Relaxed structures from a DFT study of Ru (P63/mmc); under a constant hydrostatic pressure of 8 GPa, in shear on (0001) along [1-100]

They can include metastable forms, forms that only their symmetry keeps from distorting, and reference structures, such as a clean host or a free molecule. Many lattices were held, and may come from another functional.

The crystal (Ru), relaxed in r2SCAN with the lattice free, under a hydrostatic pressure of 8 GPa:
{"group": "P6_3/mmc", "cell": {"a": 2.683, "c": 4.232}, "sites": [["Ru", "2c", "1/3", "2/3", 0.25]]}

The crystal (Ru), relaxed in r2SCAN with its shear strain held at 1.4% and its other strains free, under a hydrostatic pressure of 8 GPa:
{"group": "C2/m", "cell": {"a": 4.647, "b": 2.683, "c": 4.233, "beta": 90.8}, "sites": [["Ru", "4i", 0.1667, 0.5, 0.25]]}

The crystal (Ru), relaxed in r2SCAN with its shear strain held at 3.5% and its other strains free, under a hydrostatic pressure of 8 GPa:
{"group": "C2/m", "cell": {"a": 4.646, "b": 2.683, "c": 4.239, "beta": 92.0}, "sites": [["Ru", "4i", 0.1671, 0.5, 0.25]]}

The crystal (Ru), relaxed in r2SCAN with its shear strain held at 7% and its other strains free, under a hydrostatic pressure of 8 GPa:
{"group": "C2/m", "cell": {"a": 4.643, "b": 2.682, "c": 4.259, "beta": 93.99}, "sites": [["Ru", "4i", 0.1684, 0.5, 0.2499]]}

The crystal (Ru), relaxed in r2SCAN with its shear strain held at 10.5% and its other strains free, under a hydrostatic pressure of 8 GPa:
{"group": "C2/m", "cell": {"a": 4.64, "b": 2.681, "c": 4.29, "beta": 95.94}, "sites": [["Ru", "4i", 0.1715, 0.5, 0.249]]}

The crystal (Ru), relaxed in r2SCAN with its shear strain held at 14% and its other strains free, under a hydrostatic pressure of 8 GPa:
{"group": "C2/m", "cell": {"a": 4.639, "b": 2.676, "c": 4.332, "beta": 97.86}, "sites": [["Ru", "4i", 0.1773, 0.5, 0.7468]]}

The crystal (Ru), relaxed in r2SCAN with its shear strain held at 17.5% and its other strains free, under a hydrostatic pressure of 8 GPa:
{"group": "C2/m", "cell": {"a": 4.626, "b": 2.67, "c": 4.395, "beta": 99.7}, "sites": [["Ru", "4i", 0.1898, 0.5, 0.7422]]}

The crystal (Ru), relaxed in r2SCAN with its shear strain held at 12.25% and its other strains free, under a hydrostatic pressure of 8 GPa:
{"group": "C2/m", "cell": {"a": 4.64, "b": 2.679, "c": 4.309, "beta": 96.91}, "sites": [["Ru", "4i", 0.1738, 0.5, 0.2482]]}

The crystal (Ru), relaxed in PBEsol with the lattice free, under a hydrostatic pressure of 8 GPa:
{"group": "P6_3/mmc", "cell": {"a": 2.671, "c": 4.219}, "sites": [["Ru", "2c", "1/3", "2/3", 0.25]]}

The crystal (Ru), relaxed in PBEsol with its shear strain held at 1.4% and its other strains free, under a hydrostatic pressure of 8 GPa:
{"group": "C2/m", "cell": {"a": 4.627, "b": 2.671, "c": 4.22, "beta": 90.8}, "sites": [["Ru", "4i", 0.1667, 0.5, 0.25]]}

The crystal (Ru), relaxed in PBEsol with its shear strain held at 3.5% and its other strains free, under a hydrostatic pressure of 8 GPa:
{"group": "C2/m", "cell": {"a": 4.626, "b": 2.671, "c": 4.226, "beta": 92.0}, "sites": [["Ru", "4i", 0.1671, 0.5, 0.25]]}

The crystal (Ru), relaxed in PBEsol with its shear strain held at 7% and its other strains free, under a hydrostatic pressure of 8 GPa:
{"group": "C2/m", "cell": {"a": 4.622, "b": 2.671, "c": 4.246, "beta": 93.99}, "sites": [["Ru", "4i", 0.1684, 0.5, 0.2498]]}

The crystal (Ru), relaxed in PBEsol with its shear strain held at 10.5% and its other strains free, under a hydrostatic pressure of 8 GPa:
{"group": "C2/m", "cell": {"a": 4.618, "b": 2.67, "c": 4.278, "beta": 95.94}, "sites": [["Ru", "4i", 0.1715, 0.5, 0.249]]}

The crystal (Ru), relaxed in PBEsol with its shear strain held at 14% and its other strains free, under a hydrostatic pressure of 8 GPa:
{"group": "C2/m", "cell": {"a": 4.617, "b": 2.665, "c": 4.32, "beta": 97.86}, "sites": [["Ru", "4i", 0.1775, 0.5, 0.2468]]}

The crystal (Ru), relaxed in PBEsol with its shear strain held at 17.5% and its other strains free, under a hydrostatic pressure of 8 GPa:
{"group": "C2/m", "cell": {"a": 4.603, "b": 2.658, "c": 4.382, "beta": 99.7}, "sites": [["Ru", "4i", 0.1904, 0.5, 0.2421]]}

The crystal (Ru), relaxed in PBEsol with its shear strain held at 12.25% and its other strains free, under a hydrostatic pressure of 8 GPa:
{"group": "C2/m", "cell": {"a": 4.618, "b": 2.668, "c": 4.297, "beta": 96.91}, "sites": [["Ru", "4i", 0.1739, 0.5, 0.2482]]}

The crystal (Ru), relaxed in RPBE with the lattice free, under a hydrostatic pressure of 8 GPa:
{"group": "P6_3/mmc", "cell": {"a": 2.711, "c": 4.278}, "sites": [["Ru", "2c", "1/3", "2/3", 0.25]]}

The crystal (Ru), relaxed in RPBE with its shear strain held at 1.4% and its other strains free, under a hydrostatic pressure of 8 GPa:
{"group": "C2/m", "cell": {"a": 4.695, "b": 2.711, "c": 4.279, "beta": 90.8}, "sites": [["Ru", "4i", 0.1667, 0.5, 0.25]]}

The crystal (Ru), relaxed in RPBE with its shear strain held at 3.5% and its other strains free, under a hydrostatic pressure of 8 GPa:
{"group": "C2/m", "cell": {"a": 4.694, "b": 2.711, "c": 4.285, "beta": 92.0}, "sites": [["Ru", "4i", 0.1671, 0.5, 0.25]]}

The crystal (Ru), relaxed in RPBE with its shear strain held at 7% and its other strains free, under a hydrostatic pressure of 8 GPa:
{"group": "C2/m", "cell": {"a": 4.691, "b": 2.71, "c": 4.305, "beta": 93.99}, "sites": [["Ru", "4i", 0.1684, 0.5, 0.2499]]}

The crystal (Ru), relaxed in RPBE with its shear strain held at 10.5% and its other strains free, under a hydrostatic pressure of 8 GPa:
{"group": "C2/m", "cell": {"a": 4.688, "b": 2.709, "c": 4.338, "beta": 95.94}, "sites": [["Ru", "4i", 0.1716, 0.5, 0.249]]}

The crystal (Ru), relaxed in RPBE with its shear strain held at 14% and its other strains free, under a hydrostatic pressure of 8 GPa:
{"group": "C2/m", "cell": {"a": 4.687, "b": 2.704, "c": 4.381, "beta": 97.86}, "sites": [["Ru", "4i", 0.1776, 0.5, 0.2467]]}

The crystal (Ru), relaxed in RPBE with its shear strain held at 17.5% and its other strains free, under a hydrostatic pressure of 8 GPa:
{"group": "C2/m", "cell": {"a": 4.674, "b": 2.697, "c": 4.444, "beta": 99.7}, "sites": [["Ru", "4i", 0.1901, 0.5, 0.242]]}

The crystal (Ru), relaxed in RPBE with its shear strain held at 12.25% and its other strains free, under a hydrostatic pressure of 8 GPa:
{"group": "C2/m", "cell": {"a": 4.688, "b": 2.707, "c": 4.357, "beta": 96.91}, "sites": [["Ru", "4i", 0.174, 0.5, 0.248]]}
